Relaxed point defects in Bi2CaSnO6 (R3)

Each is one defect in a periodic cell, named by the atoms that it adds and removes. Nearby atoms may have rearranged, and its site needn't be the most stable one. Unless it was free, the lattice is the bulk crystal's, which may come from another functional.

O in place of one Bi atom (Bi11Ca6O37Sn6, charge -1), loosely relaxed in r2SCAN:
60
Lattice="5.8901 -6.8013 -4.9359 -2.9451 8.5016 -4.9359 5.8901 6.8013 4.9359" pbc="T T T"
Bi 3.007 1.64 -9.784
O 3.394 0.059 -8.226
O 3.969 3.132 -8.145
Ca 2.946 1.734 -6.536
O 4.447 5.273 -5.882
O 5.279 -1.449 -5.841
O 5.047 1.263 -5.819
O 2.214 3.749 -5.788
O 2.059 6.466 -5.743
Bi 5.915 3.423 -4.978
O -0.664 8.37 -5.015
Bi 2.99 -1.73 -4.921
Bi 3.016 8.471 -4.903
Sn 5.916 -0.017 -4.371
Sn 2.95 5.113 -4.359
O 4.202 -0.598 -3.465
O 4.346 3.947 -3.512
O 3.515 6.918 -3.462
O 7.181 -1.343 -3.41
O 6.438 1.75 -3.448
O 7.097 4.615 -3.372
O 1.182 4.702 -3.388
O 3.357 -3.365 -3.338
O 7.106 8.845 -3.286
O 4.108 9.791 -3.317
O 1.345 8.899 -3.2
Bi 5.83 -3.318 -2.53
Bi 0.038 6.774 -2.543
Bi 5.986 6.782 -2.513
Bi 8.805 1.788 -2.444
Bi 3.059 11.904 -2.446
Ca 0.035 3.333 -1.794
Ca 5.753 3.351 -1.804
Ca 8.869 -1.717 -1.744
Ca 2.95 -1.467 -1.71
O 3.008 2.3 -1.699
Ca 2.993 8.49 -1.663
O 1.622 6.879 -0.853
O 5.061 8.042 -0.92
O 4.148 1.94 -0.846
O 10.308 1.935 -0.798
O 7.775 2.852 -0.82
O 5.249 5.36 -0.84
O 7.473 6.905 -0.836
O 2.413 10.495 -0.809
O 4.537 12.156 -0.784
O 2.063 13.19 -0.797
O 8.172 0.187 -0.733
O 1.975 2.667 -0.734
Bi 2.991 5.088 -0.006
Bi 5.9 10.188 -0.041
Sn 5.913 6.796 0.598
Sn 2.964 11.907 0.647
Sn 8.822 1.67 0.667
Sn 2.882 1.556 0.887
O 4.072 6.328 1.458
O 6.235 8.578 1.485
O 3.487 3.383 1.588
O 7.141 5.498 1.582
O 4.154 10.561 1.612

O in place of one Bi atom (Bi11Ca6O37Sn6, charge -3), loosely relaxed in r2SCAN:
60
Lattice="5.8901 -6.8013 -4.9359 -2.9451 8.5016 -4.9359 5.8901 6.8013 4.9359" pbc="T T T"
Bi 2.987 1.629 -9.804
O 3.419 0.004 -8.244
O 4.042 2.966 -8.025
Ca 2.89 1.688 -6.557
O 5.237 -1.494 -5.879
O 4.449 5.282 -5.883
O 4.97 1.197 -5.804
O 2.221 3.693 -5.796
O 1.988 6.374 -5.818
Bi 5.83 3.419 -5.044
Sn 5.883 -0.039 -4.374
Sn 2.889 5.12 -4.409
O 3.4 -3.366 -3.459
O 4.169 -0.604 -3.475
O 6.427 1.744 -3.496
O 4.263 3.914 -3.545
O 7.038 4.662 -3.5
O 3.421 6.904 -3.47
O 7.159 -1.313 -3.369
O 1.138 4.675 -3.412
O 1.217 8.92 -3.301
O 7.072 8.882 -3.323
O 4.132 9.742 -3.326
Bi 5.895 -3.403 -2.594
Bi 8.872 1.755 -2.551
Bi -0.046 6.743 -2.544
Bi 5.856 6.795 -2.531
Ca 5.821 3.391 -1.89
Ca 2.894 -1.56 -1.763
Ca 0.108 3.272 -1.786
Ca 8.856 -1.659 -1.703
Ca 2.887 8.451 -1.725
O 7.957 2.957 -0.962
O 10.35 1.791 -0.893
O 5.225 5.377 -0.931
O 1.541 6.834 -0.89
O 7.377 6.93 -0.886
O 4.939 8.04 -0.918
O 2.33 10.475 -0.881
O 8.085 0.253 -0.792
O 4.547 12.087 -0.773
O 2.065 13.226 -0.805
O 4.127 2.369 -0.71
O 2.221 0.081 -0.417
O 1.534 3.079 -0.124
Bi 8.853 5.073 -0.062
Bi 5.867 10.178 -0.072
Bi 5.848 0.043 0.007
O 5.41 2.356 0.03
Bi 2.876 4.904 0.024
Sn 8.804 1.674 0.572
Sn 5.841 6.759 0.565
Sn 2.952 11.89 0.562
Sn 2.773 1.673 0.737
O 7.101 5.427 1.482
O 4.085 6.306 1.519
O 6.227 8.534 1.456
O 4.118 10.508 1.552
O 3.508 3.409 1.746
Bi 5.825 3.317 2.311

O in place of one Bi atom (Bi11Ca6O37Sn6, charge -5), loosely relaxed in r2SCAN:
60
Lattice="5.8901 -6.8013 -4.9359 -2.9451 8.5016 -4.9359 5.8901 6.8013 4.9359" pbc="T T T"
Bi 3.026 1.712 -9.716
O 3.425 -0.013 -8.194
O 4.158 2.775 -8.049
Ca 2.872 1.732 -6.458
O 5.278 -1.493 -5.821
O 4.517 5.236 -5.837
O 2.058 6.389 -5.755
O 4.95 1.224 -5.69
O 2.217 3.67 -5.56
Bi 5.903 3.405 -5.102
Sn 5.873 -0.044 -4.299
Sn 2.849 4.99 -4.094
O 0.723 4.925 -3.734
O 0.486 1.864 -3.574
O 4.44 3.748 -3.646
O 4.117 -0.589 -3.461
O 6.51 1.691 -3.446
O 7.088 4.586 -3.444
O 3.52 6.802 -3.402
O 3.326 -3.358 -3.348
O 1.286 8.667 -3.345
O 4.1 9.717 -3.344
O 6.983 -1.341 -3.157
O 7.087 8.927 -3.188
Bi 5.972 -3.275 -2.46
Bi 5.868 6.669 -2.501
Bi -0.154 6.76 -2.528
Bi 2.945 11.831 -2.498
Bi 8.987 1.715 -2.447
O 2.51 4.341 -2.137
Ca 8.914 -1.702 -1.796
Ca 5.738 3.211 -1.829
Ca 0.346 3.361 -1.823
Ca 2.944 -1.535 -1.717
Ca 2.922 8.373 -1.727
O 5.281 5.262 -0.856
O 7.415 6.876 -0.868
O 4.919 7.874 -0.903
O 2.562 10.403 -0.853
O 8.335 0.221 -0.757
O 10.44 1.992 -0.773
O 7.84 2.861 -0.819
O 1.579 6.804 -0.765
O 4.527 12.216 -0.755
O 2.04 13.103 -0.782
O 2.187 0.171 -0.497
O 4.578 1.902 -0.464
Bi 2.874 4.952 -0.205
Bi 5.813 10.242 -0.172
Bi 5.87 0.009 -0.008
Bi 8.831 5.017 -0.004
O 1.658 3.102 0.067
Sn 5.909 6.819 0.622
Sn 2.971 11.861 0.619
Sn 2.954 1.641 0.744
Sn 8.836 1.668 0.654
O 7.177 5.501 1.524
O 4.17 10.517 1.578
O 4.294 6.517 1.784
O 3.678 3.139 1.98

O in place of one Bi atom (Bi11Ca6O37Sn6, charge -2, atomic moments summing to 0.9 μB), loosely relaxed in r2SCAN:
60
Lattice="5.8901 -6.8013 -4.9359 -2.9451 8.5016 -4.9359 5.8901 6.8013 4.9359" pbc="T T T"
O 3.471 0.035 -8.281
O 4.115 2.983 -8.126
Ca 2.921 1.662 -6.576
O 5.278 -1.471 -5.841
O 5.015 1.213 -5.805
O 2.277 3.679 -5.811
O 4.505 5.245 -5.845
O 2.085 6.365 -5.827
Bi 3.02 -1.769 -4.977
Bi 5.883 3.39 -4.969
Bi -2.77 8.487 -4.86
Bi 2.971 8.539 -4.889
Sn 5.895 -0.045 -4.363
Sn 2.938 5.097 -4.369
O 1.073 4.746 -3.565
O 4.171 -0.598 -3.483
O 0.453 1.803 -3.527
O 4.288 3.861 -3.513
O 3.429 -3.395 -3.386
O 7.174 -1.34 -3.369
O 6.401 1.714 -3.428
O 7.08 4.618 -3.415
O 7.12 8.809 -3.352
O 3.493 6.783 -3.329
O 4.151 9.745 -3.323
O 1.277 8.79 -3.092
Bi -0.002 6.825 -2.58
Bi 5.928 -3.394 -2.54
Bi 8.787 1.809 -2.469
Bi 5.869 6.707 -2.53
Ca 0.075 3.366 -1.874
Ca 2.995 -1.555 -1.757
Ca 5.639 3.236 -1.759
Ca 8.877 -1.69 -1.695
Ca 2.989 8.473 -1.655
O 2.379 3.463 -1.35
O 10.326 1.935 -0.864
O 7.449 6.823 -0.885
O 5.032 7.97 -0.909
O 2.378 10.5 -0.858
O 4.527 12.122 -0.862
O 8.16 0.266 -0.823
O 7.799 2.908 -0.841
O 5.187 5.312 -0.817
O 1.637 6.863 -0.793
O 2.097 13.202 -0.837
O 4.664 1.822 -0.395
O 1.656 2.647 -0.407
O 2.38 -0.124 -0.198
Bi 5.917 10.205 -0.124
Bi 3.017 5.186 0.078
Sn 8.85 1.655 0.619
Sn 5.957 6.802 0.595
Sn 2.958 11.897 0.59
Sn 3.038 1.566 0.777
O 4.174 10.564 1.531
O 3.44 3.464 1.583
O 7.136 5.457 1.567
O 4.149 6.399 1.554
Bi 5.98 3.409 2.423

O in place of one Bi atom (Bi11Ca6O37Sn6, charge -4, atomic moments summing to 0.9 μB), relaxed in r2SCAN:
60
Lattice="5.8901 -6.8013 -4.9359 -2.9451 8.5016 -4.9359 5.8901 6.8013 4.9359" pbc="T T T"
Bi 3.059 1.706 -9.715
O 3.476 -0.017 -8.195
O 4.143 2.824 -8.037
Ca 2.88 1.699 -6.467
O 5.299 -1.487 -5.82
O 4.5 5.225 -5.811
O 2.076 6.359 -5.769
O 4.954 1.211 -5.679
O 2.248 3.666 -5.608
Bi 5.908 3.389 -5.026
Sn 5.884 -0.049 -4.281
Sn 2.92 5.059 -4.211
O 0.766 4.903 -3.693
O 4.428 3.814 -3.561
O 0.441 1.797 -3.544
O 3.381 -3.379 -3.353
O 4.157 -0.616 -3.423
O 6.478 1.694 -3.401
O 7.115 4.59 -3.428
O 3.545 6.853 -3.426
O 4.093 9.746 -3.356
O 7.091 -1.383 -3.263
O 1.289 8.731 -3.297
O 7.086 8.899 -3.198
Bi 5.955 -3.359 -2.478
Bi 8.941 1.707 -2.46
Bi 5.878 6.683 -2.518
Bi -0.127 6.787 -2.502
Bi 2.908 11.84 -2.503
O 2.324 4.487 -2.255
Ca 0.266 3.325 -1.816
Ca 5.776 3.252 -1.78
Ca 8.902 -1.706 -1.727
Ca 2.951 -1.571 -1.708
Ca 2.935 8.385 -1.721
O 5.245 5.297 -0.874
O 7.421 6.854 -0.864
O 4.96 7.93 -0.919
O 2.504 10.416 -0.853
O 8.273 0.235 -0.767
O 10.424 1.932 -0.796
O 7.877 2.884 -0.827
O 4.553 12.143 -0.758
O 2.075 13.134 -0.775
O 1.6 6.843 -0.717
O 2.239 0.115 -0.432
O 4.591 1.964 -0.433
Bi 5.827 10.166 -0.155
Bi 2.808 4.979 -0.113
Bi 5.854 0.06 0.005
O 1.665 3.066 -0.031
Bi 8.854 5.026 0.009
Sn 5.887 6.768 0.598
Sn 2.994 11.858 0.615
Sn 2.956 1.661 0.746
Sn 8.844 1.659 0.652
O 7.165 5.47 1.531
O 4.185 6.408 1.646
O 4.174 10.483 1.561
O 3.617 3.226 1.943

O in place of one Sn atom (Bi12Ca6O37Sn5, charge +2), loosely relaxed in r2SCAN:
60
Lattice="5.8901 -6.8013 -4.9359 -2.9451 8.5016 -4.9359 5.8901 6.8013 4.9359" pbc="T T T"
O 3.442 0.103 -8.306
O 3.537 2.985 -8.314
Ca 2.894 1.728 -6.51
O 2.182 3.842 -5.81
O 4.498 5.198 -5.846
O 5.299 -1.429 -5.673
O 4.962 1.303 -5.711
O 2.134 6.641 -5.615
Bi 3.004 -1.69 -4.977
Bi 5.85 3.398 -4.968
Bi 0.062 3.348 -4.865
Bi 2.877 8.44 -4.762
Bi 8.762 8.449 -4.82
Sn 5.874 0.031 -4.27
Sn 2.99 5.11 -4.314
O 3.565 -3.459 -3.414
O 7.214 -1.242 -3.42
O 4.022 -0.358 -3.356
O 6.552 1.806 -3.411
O 4.208 3.742 -3.386
O 3.665 6.857 -3.364
O 6.95 8.651 -3.447
O 4.011 9.957 -3.362
O 0.649 1.75 -3.329
O 1.227 4.741 -3.277
O 7.091 4.685 -3.334
O 1.443 8.587 -3.283
Bi 8.761 1.777 -2.656
Bi 5.976 -3.492 -2.648
Bi 5.947 6.659 -2.471
Bi 0.122 6.901 -2.481
Bi 2.929 1.46 -2.126
Ca 2.989 -1.819 -1.693
Ca 8.776 -1.613 -1.732
Ca 5.874 3.305 -1.678
Ca 0.005 3.372 -1.628
Ca 3.04 8.63 -1.606
O 4.83 1.341 -0.994
O 1.766 0.019 -0.933
O 8.067 2.893 -0.907
O 2.21 10.652 -0.855
O 10.451 1.465 -0.838
O 7.508 6.888 -0.757
O 1.543 7.138 -0.8
O 5.084 8.073 -0.762
O 4.464 11.998 -0.836
O 2.077 13.467 -0.766
O 7.778 0.194 -0.683
O 5.306 5.322 -0.749
O 2.134 3.038 -0.484
Bi 2.99 5.387 -0.125
Sn 8.789 1.63 0.6
Sn 2.943 11.934 0.633
Sn 5.972 6.768 0.682
O 2.477 2.736 0.919
O 3.535 3.665 1.311
O 7.196 5.332 1.538
O 4.12 6.414 1.514
O 4.088 10.473 1.619
Bi 5.969 3.434 2.391

O in place of one Sn atom (Bi12Ca6O37Sn5, charge +4, atomic moments summing to 1.8 μB), loosely relaxed in r2SCAN:
60
Lattice="5.8901 -6.8013 -4.9359 -2.9451 8.5016 -4.9359 5.8901 6.8013 4.9359" pbc="T T T"
Bi 2.961 1.71 -9.661
O 3.661 0.01 -8.159
O 3.62 2.944 -8.151
Bi 2.904 4.976 -7.493
Ca 2.924 1.627 -6.385
O 5.333 -1.375 -5.884
O 5.191 1.293 -5.79
O 2.17 3.763 -5.777
O 2.118 6.556 -5.772
O 4.486 5.208 -5.709
Bi 5.852 3.457 -4.952
Sn 5.944 -0.015 -4.333
Sn 2.885 5.1 -4.305
O 4.101 -0.383 -3.508
O 1.008 4.732 -3.476
O 3.553 -3.451 -3.377
O 7.242 -1.399 -3.429
O 0.634 1.738 -3.43
O 6.646 1.73 -3.422
O 4.092 3.644 -3.406
O 7.028 4.753 -3.337
O 3.324 6.908 -3.347
O 6.989 8.601 -3.322
O 1.16 9.794 -3.193
O 4.148 9.873 -3.239
Bi 8.758 1.717 -2.602
Bi -0.046 6.735 -2.564
Bi 5.829 6.766 -2.533
Bi 3.221 11.816 -2.509
Bi 2.894 1.786 -2.184
Ca 2.958 -1.591 -1.728
Ca -0.026 3.334 -1.71
Ca 5.901 3.334 -1.706
Ca 8.884 -1.705 -1.593
Ca 2.977 8.551 -1.61
O 4.714 1.454 -1.048
O 1.75 0.235 -0.924
O 8.046 2.853 -0.863
O 2.163 3.478 -0.924
O 7.336 6.715 -0.904
O 4.916 5.216 -0.776
O 4.964 7.95 -0.776
O 2.274 10.655 -0.818
O 7.961 0.175 -0.733
O 10.52 1.503 -0.698
O 1.824 6.786 -0.746
O 4.547 12.106 -0.741
O 2.134 13.519 -0.556
Bi 5.92 -0.068 -0.06
Bi 8.861 5.07 -0.051
Bi 2.946 5.167 0.029
Bi 5.871 10.187 -0.048
Sn 8.856 1.602 0.646
Sn 5.903 6.749 0.655
Sn 2.948 11.931 0.692
O 7.191 5.35 1.443
O 3.165 2.17 1.472
O 3.663 3.508 1.605
O 4.098 6.232 1.56
O 4.06 10.446 1.614

O in place of one Sn atom (Bi12Ca6O37Sn5, charge -2), loosely relaxed in r2SCAN:
60
Lattice="5.8901 -6.8013 -4.9359 -2.9451 8.5016 -4.9359 5.8901 6.8013 4.9359" pbc="T T T"
O 3.448 0.093 -8.363
O 3.547 3.004 -8.291
Bi 2.964 4.938 -7.511
Ca 2.854 1.654 -6.635
O 4.952 1.275 -5.813
O 2.27 3.699 -5.772
O 4.485 5.245 -5.832
O 5.228 -1.458 -5.587
O 1.929 6.398 -5.503
Bi 5.945 3.382 -4.983
Bi 2.971 -1.743 -4.936
Bi 2.743 8.486 -4.908
Bi 0.036 3.366 -4.84
Sn 5.869 0.032 -4.309
Sn 3.004 5.066 -4.301
O 7.236 -1.202 -3.439
O 6.479 1.785 -3.446
O 4.292 3.725 -3.447
O 7.106 4.598 -3.372
O 3.497 -3.412 -3.339
O 4.084 -0.325 -3.28
O 0.439 1.736 -3.31
O 1.284 4.565 -3.274
O 1.34 8.586 -3.281
O 6.858 8.732 -3.274
O 4.058 9.888 -3.342
O 3.661 6.682 -3.194
Bi 0.078 6.959 -2.563
Bi 8.874 1.757 -2.455
Bi 5.869 6.745 -2.509
Bi 2.979 11.857 -2.479
Bi 2.997 1.511 -2.212
Ca 2.97 -1.794 -1.705
Ca 8.791 -1.647 -1.749
Ca 5.883 3.369 -1.73
Ca 3.037 8.508 -1.733
Ca 0.033 3.465 -1.634
O 4.681 1.645 -0.97
O 2.119 0.111 -0.879
O 8.231 0.35 -0.887
O 1.499 7.085 -0.851
O 4.479 12.033 -0.854
O 10.388 1.936 -0.775
O 7.933 2.998 -0.812
O 5.036 7.997 -0.808
O 2.395 10.413 -0.778
O 1.943 13.054 -0.838
O 5.309 5.312 -0.735
O 7.522 6.893 -0.698
O 2.123 3.111 -0.537
Bi 0.046 0.028 -0.052
Bi 2.989 5.409 -0.125
Sn 2.952 11.911 0.622
Sn 8.796 1.66 0.652
Sn 5.959 6.758 0.66
O 2.45 2.763 0.856
O 3.505 3.67 1.296
O 4.125 6.427 1.546
O 7.131 5.358 1.608
O 4.257 10.673 1.632

O in place of one Sn atom (Bi12Ca6O37Sn5, charge -4), loosely relaxed in r2SCAN:
60
Lattice="5.8901 -6.8013 -4.9359 -2.9451 8.5016 -4.9359 5.8901 6.8013 4.9359" pbc="T T T"
O 3.546 3.149 -8.378
Ca 2.833 1.776 -6.636
O 4.404 5.245 -6.015
O 5.222 -1.513 -5.815
O 4.853 1.233 -5.773
O 2.145 3.777 -5.845
O 1.941 6.417 -5.726
Bi 5.957 3.305 -5.056
Sn 5.85 -0.034 -4.403
Sn 2.979 5.084 -4.415
O 1.356 8.22 -3.652
O 4.304 3.746 -3.65
O 6.465 1.723 -3.542
O 0.445 1.922 -3.546
O 1.133 4.768 -3.494
O 3.964 9.702 -3.516
O 7.196 -1.237 -3.437
O 4.182 -0.649 -3.441
O 7.09 4.515 -3.413
O 3.715 6.667 -3.37
O 3.254 -3.365 -3.288
O 9.11 6.903 -3.329
O 6.83 8.893 -3.21
O 1.087 9.328 -2.677
Bi 5.693 -3.33 -2.602
Bi -0.166 6.647 -2.551
Bi 8.981 1.828 -2.486
Bi 5.914 6.714 -2.511
Ca 2.968 8.392 -1.853
Ca 8.838 -1.681 -1.82
Ca 0.239 3.345 -1.789
Ca 5.723 3.268 -1.849
Ca 2.868 -1.385 -1.693
O 1.408 6.921 -1.016
O 8.377 0.332 -0.907
O 4.964 7.928 -0.913
O 1.75 0.329 -0.837
O 4.702 1.57 -0.823
O 10.377 2.093 -0.758
O 7.797 2.926 -0.832
O 2.215 3.527 -0.846
O 5.381 5.29 -0.816
O 7.501 6.956 -0.756
O 1.909 12.969 -0.847
O 2.651 10.376 -0.745
O 4.543 12.335 -0.669
Bi 6.01 -0.033 -0.263
Bi 3.073 5.321 -0.059
Bi 5.811 10.331 -0.083
Bi 11.556 0.037 -0.012
Bi 8.783 5.076 -0.011
Bi 2.863 1.835 0.394
Sn 8.723 1.724 0.636
Sn 5.955 6.887 0.636
Sn 2.942 11.914 0.634
O 3.853 3.84 1.442
O 7.108 5.459 1.551
O 4.288 10.747 1.658
O 4.274 6.66 1.764
Bi 5.899 3.402 2.453

O in place of one Sn atom (Bi12Ca6O37Sn5, charge -6), loosely relaxed in r2SCAN:
60
Lattice="5.8901 -6.8013 -4.9359 -2.9451 8.5016 -4.9359 5.8901 6.8013 4.9359" pbc="T T T"
O 3.74 0.289 -8.469
O 3.685 3.004 -8.105
Bi 2.974 4.959 -7.46
Ca 2.803 1.597 -6.683
O 4.825 1.053 -5.732
O 2.475 3.615 -5.712
O 5.407 -1.591 -5.582
O 4.572 5.357 -5.627
O 1.921 6.271 -5.628
Bi 5.924 3.444 -4.979
Bi 0.039 3.477 -5.026
Bi 2.598 8.539 -4.905
Sn 5.942 -0.032 -4.26
Sn 2.969 5.079 -4.287
Sn 8.915 5.177 -4.141
O 1.135 4.641 -3.452
O 6.965 4.675 -3.455
O 0.608 1.739 -3.415
O 6.409 1.831 -3.447
O 4 9.727 -3.415
O 4.248 3.78 -3.344
O 6.791 8.559 -3.315
O 7.263 -1.211 -3.244
O 3.462 6.723 -3.164
O 1.24 8.631 -3.193
O 3.674 -3.833 -3.038
O 4.451 -0.351 -2.972
Bi 8.831 1.7 -2.514
Bi 5.699 6.773 -2.503
Bi 0.099 6.883 -2.484
Bi 3.239 1.49 -2.386
Ca 2.983 -1.876 -2.027
Ca 0.062 3.342 -1.789
Ca 5.924 3.455 -1.723
Ca 2.947 8.561 -1.662
Ca 8.868 -1.565 -1.519
O 2.236 3.206 -1.215
O 2.539 0.07 -0.897
O 8.041 0.406 -0.889
O 4.719 1.849 -0.88
O 10.289 1.877 -0.847
O 7.38 6.841 -0.788
O 4.947 7.99 -0.808
O 7.924 3.077 -0.729
Bi 8.957 5.106 -0.737
O 1.544 7.069 -0.739
O 2.306 10.485 -0.679
O 4.587 12.067 -0.682
O 2.071 13.161 -0.693
O 5.217 5.277 -0.583
Bi 0.534 0.264 -0.101
O 1.415 2.624 -0.106
Bi 2.995 5.047 0.186
Sn 8.777 1.599 0.651
Sn 5.899 6.796 0.707
O 4.308 10.417 1.45
O 4.046 6.629 1.639
O 3.693 3.809 1.786
O 6.806 5.5 1.943
Bi 5.762 3.536 2.521

O in place of one Sn atom (Bi12Ca6O37Sn5, charge +3, atomic moments summing to 0.9 μB), loosely relaxed in r2SCAN:
60
Lattice="5.8901 -6.8013 -4.9359 -2.9451 8.5016 -4.9359 5.8901 6.8013 4.9359" pbc="T T T"
O 3.494 0.113 -8.318
O 3.535 3.02 -8.318
Ca 2.917 1.7 -6.528
O 2.182 3.813 -5.792
O 4.492 5.193 -5.811
O 5.018 1.277 -5.729
O 5.337 -1.447 -5.641
O 2.102 6.617 -5.598
Bi 2.993 -1.715 -4.996
Bi 5.857 3.411 -4.964
Bi 0.055 3.342 -4.874
Bi 2.849 8.433 -4.753
Bi 8.776 8.477 -4.826
Sn 5.888 0.027 -4.261
Sn 2.99 5.097 -4.291
O 3.564 -3.464 -3.389
O 7.237 -1.241 -3.406
O 4.018 -0.337 -3.357
O 0.663 1.747 -3.355
O 6.555 1.802 -3.406
O 4.189 3.692 -3.386
O 6.957 8.651 -3.432
O 1.23 4.723 -3.267
O 7.075 4.702 -3.323
O 3.643 6.854 -3.349
O 1.418 8.585 -3.269
O 4.009 9.981 -3.344
Bi 5.89 -3.503 -2.602
Bi 8.754 1.815 -2.647
Bi 5.927 6.697 -2.494
Bi 0.127 6.862 -2.494
Bi 2.982 1.425 -2.249
Ca 2.968 -1.797 -1.683
Ca 8.759 -1.6 -1.68
Ca 5.853 3.31 -1.666
Ca 0.016 3.355 -1.635
Ca 3.043 8.661 -1.614
O 1.76 0.062 -0.983
O 4.812 1.335 -1.016
O 8.054 2.905 -0.88
O 10.435 1.482 -0.829
O 5.221 5.343 -0.767
O 7.501 6.849 -0.781
O 1.618 7.104 -0.784
O 5.08 8.085 -0.763
O 2.207 10.666 -0.838
O 4.454 12.016 -0.835
O 2.068 13.484 -0.74
O 7.761 0.193 -0.647
O 2.244 3.049 -0.526
Bi 2.975 5.444 -0.095
Sn 8.786 1.622 0.619
Sn 2.933 11.943 0.647
Sn 5.969 6.773 0.662
O 2.492 2.775 0.84
O 3.564 3.563 1.248
O 7.19 5.317 1.505
O 4.118 6.409 1.52
O 4.083 10.492 1.64
Bi 5.991 3.428 2.408

O in place of one Sn atom (Bi12Ca6O37Sn5, charge +1, atomic moments summing to 0.9 μB), loosely relaxed in r2SCAN:
60
Lattice="5.8901 -6.8013 -4.9359 -2.9451 8.5016 -4.9359 5.8901 6.8013 4.9359" pbc="T T T"
O 3.43 0.076 -8.301
O 3.546 3.002 -8.296
Ca 2.871 1.726 -6.552
O 4.484 5.206 -5.884
O 2.168 3.852 -5.817
O 5.281 -1.431 -5.686
O 4.941 1.301 -5.741
O 2.136 6.668 -5.59
Bi 2.979 -1.712 -4.965
Bi 5.875 3.39 -4.973
Bi 0.061 3.349 -4.853
Bi 8.814 8.454 -4.892
Bi 2.881 8.464 -4.746
Sn 5.866 0.032 -4.294
Sn 2.999 5.13 -4.336
O 3.528 -3.45 -3.41
O 7.217 -1.235 -3.442
O 4.038 -0.375 -3.354
O 6.476 1.808 -3.432
O 4.239 3.797 -3.418
O 3.686 6.862 -3.367
O 6.914 8.681 -3.41
O 4.004 9.898 -3.359
O 0.63 1.736 -3.306
O 7.097 4.644 -3.324
O 1.237 4.741 -3.294
O 1.435 8.587 -3.272
Bi 5.985 -3.517 -2.669
Bi 8.778 1.826 -2.603
Bi 5.96 6.692 -2.482
Bi 0.087 6.911 -2.501
Bi 2.993 1.422 -2.14
Ca 3.021 -1.847 -1.702
Ca 8.762 -1.606 -1.734
Ca 5.848 3.334 -1.695
Ca 0.024 3.382 -1.631
Ca 3.046 8.579 -1.614
O 4.865 1.372 -0.981
O 2.001 0.019 -0.882
O 10.333 1.619 -0.873
O 7.974 2.922 -0.872
O 1.521 7.122 -0.819
O 5.093 8.064 -0.772
O 2.283 10.546 -0.805
O 4.489 11.995 -0.809
O 2.022 13.257 -0.805
O 7.773 0.203 -0.706
O 5.3 5.336 -0.74
O 7.51 6.893 -0.744
O 2.163 3.047 -0.506
Bi 2.985 5.399 -0.117
Sn 8.767 1.633 0.607
Sn 2.941 11.91 0.649
Sn 5.97 6.769 0.685
O 2.474 2.751 0.906
O 3.532 3.675 1.314
O 4.115 6.438 1.529
O 7.175 5.342 1.57
O 4.121 10.495 1.657
Bi 5.936 3.431 2.456

O in place of one Sn atom (Bi12Ca6O37Sn5, charge +5, atomic moments summing to 0.9 μB), loosely relaxed in r2SCAN:
60
Lattice="5.8901 -6.8013 -4.9359 -2.9451 8.5016 -4.9359 5.8901 6.8013 4.9359" pbc="T T T"
Bi 2.951 1.702 -9.683
O 3.661 0.047 -8.193
O 3.598 2.992 -8.202
Ca 2.935 1.663 -6.407
O 5.285 -1.28 -5.904
O 5.227 1.423 -5.758
O 2.17 3.818 -5.762
O 4.55 5.152 -5.697
O 2.173 6.665 -5.703
Bi 2.971 -1.694 -4.99
Bi 5.851 3.474 -4.902
Bi 2.891 8.541 -4.855
Sn 5.966 0.008 -4.321
Sn 2.902 5.147 -4.292
Sn 8.808 5.151 -4.239
O 4.106 -0.382 -3.518
O 6.689 1.804 -3.486
O 1.002 4.805 -3.468
O 3.6 -3.466 -3.378
O 7.239 -1.434 -3.442
O 0.595 1.741 -3.386
O 4.13 3.688 -3.407
O 6.991 4.765 -3.337
O 3.305 6.976 -3.31
O 6.99 8.618 -3.324
O 1.341 9.51 -3.26
O 4.101 9.904 -3.257
Bi 5.83 -3.541 -2.597
Bi 8.807 1.757 -2.601
Bi 0.013 6.766 -2.594
Bi 5.797 6.808 -2.507
Bi 2.881 1.709 -2.143
Ca 2.977 -1.669 -1.711
Ca -0.033 3.38 -1.697
Ca 5.913 3.355 -1.686
Ca 8.832 -1.683 -1.598
Ca 2.933 8.579 -1.532
O 4.836 1.403 -1.172
O 2.154 3.46 -0.968
O 1.781 0.17 -0.913
O 8.067 2.852 -0.871
O 7.343 6.752 -0.878
O 4.922 5.251 -0.79
O 4.964 7.991 -0.751
O 2.116 10.672 -0.787
O 10.49 1.477 -0.731
O 1.815 6.746 -0.744
O 4.489 12.034 -0.737
O 7.833 0.148 -0.638
O 2.118 13.509 -0.588
Bi 2.958 5.106 0.032
Bi 5.884 10.169 -0.029
Sn 8.833 1.598 0.647
Sn 5.894 6.753 0.671
O 3.302 1.916 1.344
O 3.751 3.306 1.503
O 7.177 5.328 1.455
O 4.108 6.166 1.571
O 4.012 10.44 1.619
Bi 6.077 3.376 2.417
